Relaxed surfaces of S2Al2Se2Ga (P-3m1)

Miller indices refer to the conventional cell with roughly a = 3.7 Å, c = 26.5 Å. A slab's termination, or an adsorbate's site, needn't be the most stable one. Unless it was free, the lattice is the bulk crystal's, which may come from another functional.

A (0001) slab (4 Al, 2 Ga, 4 S and 4 Se atoms), relaxed in r2SCAN+rVV10:
14
Lattice="3.6679 0 0 -1.8339 3.1765 0 0 0 37.2285" pbc="T T F"
S 0 2.118 6.975
Al 1.834 1.059 8.029
S 0 0 9.535
Al 0 0 11.704
Se 0 2.118 12.852
Se 1.834 1.059 16.206
Ga 0 0 17.402
Ga 0 0 19.826
Se 0 2.118 21.022
Se 1.834 1.059 24.376
Al 0 0 25.524
S 0 0 27.694
Al 0 2.118 29.199
S 1.834 1.059 30.254

A (0001) slab (8 Al, 4 Ga, 8 S and 8 Se atoms), relaxed in r2SCAN+rVV10 with the first 14 atoms held:
28
Lattice="3.6679 0 0 -1.8339 3.1765 0 0 0 63.7274" pbc="T T F"
Ga 0 0 19.827
Se 0 2.118 21.027
Se 1.834 1.059 24.39
Al 0 0 25.537
S 0 0 27.705
Al 0 2.118 29.208
S 1.834 1.059 30.259
S 0 2.118 33.469
Al 1.834 1.059 34.52
S 0 0 36.023
Al 0 0 38.19
Se 0 2.118 39.338
Se 1.834 1.059 42.7
Ga 0 0 43.9
S 0 2.118 6.975
Al 1.834 1.059 8.029
S 0 0 9.535
Al 0 0 11.704
Se 0 2.118 12.852
Se 1.834 1.059 16.206
Ga 0 0 17.402
Ga 0 0 46.325
Se 0 2.118 47.521
Se 1.834 1.059 50.875
Al 0 0 52.023
S 0 0 54.193
Al 0 2.118 55.698
S 1.834 1.059 56.753
